Relaxed structures: In0.8125Ga0.1875As/Al0.625Ga0.375As0.6875Sb0.3125 on In0.375Ga0.625As(001)

Each layer is strained to the substrate's lattice, and an alloy is one quasirandom cell.

Bulk Al0.625Ga0.375As0.6875Sb0.3125, strained in its (001) plane (10 Al, 11 As, 6 Ga and 5 Sb atoms), relaxed in r2SCAN+rVV10:
32
Lattice="8.2222 0 0 0 8.2222 0 0 0 11.6138" pbc="T T T"
Ga 8.203 0 0.752
Al 4.127 0.111 0.817
Ga 4.112 4.015 0.823
Ga 8.22 4.11 0.779
As 2.053 0.03 2.181
As 6.169 0.032 2.185
As 2.058 4.081 2.179
As 6.164 4.083 2.182
Al 2.151 6.149 3.518
Al 6.077 6.164 3.498
Al 2.045 2.074 3.614
Al 6.177 2.061 3.597
As 4.126 2.073 4.993
As 8.208 2.088 4.985
As 4.129 6.142 4.992
Sb 8.211 6.142 5.009
Al 0 0.125 6.42
Al 4.207 4.105 6.442
Al 4.118 8.218 6.353
Ga 8.135 4.007 6.519
Sb 2.065 0.04 7.996
Sb 6.162 0.026 7.995
Sb 2.058 4.072 7.988
As 6.161 4.064 7.983
Ga 6.254 6.065 9.431
Ga 1.95 6.16 9.516
Al 6.159 2.148 9.55
Al 2.067 2.062 9.654
As 4.138 2.071 10.973
As 8.201 2.073 10.977
As 8.196 6.146 10.964
Sb 4.123 6.151 10.954

A superlattice of the two layers (15 Al, 42 As, 14 Ga, 19 In and 6 Sb atoms), relaxed in r2SCAN:
96
Lattice="8.2222 0 0 0 8.2222 0 0 0 36.0271" pbc="T T T"
Ga 4.127 4.122 0.659
In 4.129 8.209 0.669
In 8.187 0.052 0.834
In 8.198 4.06 0.773
As 2.18 4.101 2.157
As 2.103 0.02 2.297
As 6.037 4.186 2.251
As 6.098 8.132 2.397
In 2.13 2.104 3.837
In 6.099 2.091 3.838
In 2.092 6.127 3.804
Ga 6.109 6.117 3.813
As 8.12 6.145 5.243
As 0.005 2.062 5.337
As 4.194 6.068 5.382
As 4.114 2.154 5.514
Ga 4.128 4.139 6.928
In 8.209 4.129 6.905
In 4.124 8.19 6.934
In 8.203 8.194 6.903
As 2.152 4.129 8.391
As 6.073 4.116 8.412
As 2.056 8.214 8.514
As 6.162 8.22 8.536
In 2.102 2.101 10.074
In 6.129 2.1 10.073
In 2.101 6.129 10.072
In 6.125 6.125 10.073
As 8.215 2.076 11.627
As 0 6.143 11.596
As 4.115 6.068 11.74
As 4.13 2.159 11.763
Ga 4.134 4.13 13.249
In 8.2 4.13 13.229
In 4.133 8.21 13.24
In 8.194 8.2 13.188
As 2.146 4.119 14.684
As 6.081 4.208 14.786
As 2.035 8.221 14.763
As 6.181 8.115 14.862
In 2.057 2.081 16.305
In 6.167 2.068 16.308
In 2.073 6.148 16.324
Ga 6.15 6.145 16.339
As 8.138 6.146 17.833
As 4.11 2.046 17.897
As 0.002 2.071 17.919
As 4.201 6.17 17.855
Al 4.122 0.004 19.247
Ga 4.129 4.104 19.23
Ga 8.204 4.128 19.276
Ga 8.212 8.203 19.256
As 2.081 4.115 20.627
As 6.15 0.014 20.654
As 6.143 4.098 20.66
As 2.074 8.215 20.657
Al 2.155 6.143 22.023
Al 6.076 6.167 21.998
Al 2.07 2.078 22.054
Al 6.154 2.057 22.06
As 8.214 2.09 23.429
As 4.121 2.072 23.483
As 4.132 6.14 23.499
Sb 8.212 6.143 23.507
Al 0.005 0.141 24.9
Al 4.207 4.101 24.945
Al 4.117 8.219 24.854
Ga 8.139 3.995 25.002
Sb 2.061 0.045 26.496
Sb 6.17 0.031 26.49
Sb 2.054 4.069 26.493
As 6.168 4.058 26.481
Ga 6.258 6.065 27.936
Ga 1.943 6.163 28.025
Al 6.163 2.148 28.058
Al 2.065 2.061 28.167
As 4.14 2.078 29.482
As 8.199 2.07 29.499
Sb 4.123 6.15 29.467
As 8.194 6.15 29.489
Ga 8.194 0.005 30.912
Al 4.132 0.119 30.94
Ga 8.221 4.107 30.919
Ga 4.109 4.013 30.966
As 2.074 0.046 32.315
As 6.144 0.041 32.35
As 2.053 4.072 32.336
As 6.167 4.078 32.329
Al 2.172 6.165 33.644
Al 6.053 6.156 33.654
Al 2.046 2.063 33.797
Al 6.174 2.073 33.782
As 4.112 6.079 35.15
Sb 0.002 6.187 35.088
As 8.206 2.038 35.162
As 4.127 2.145 35.182
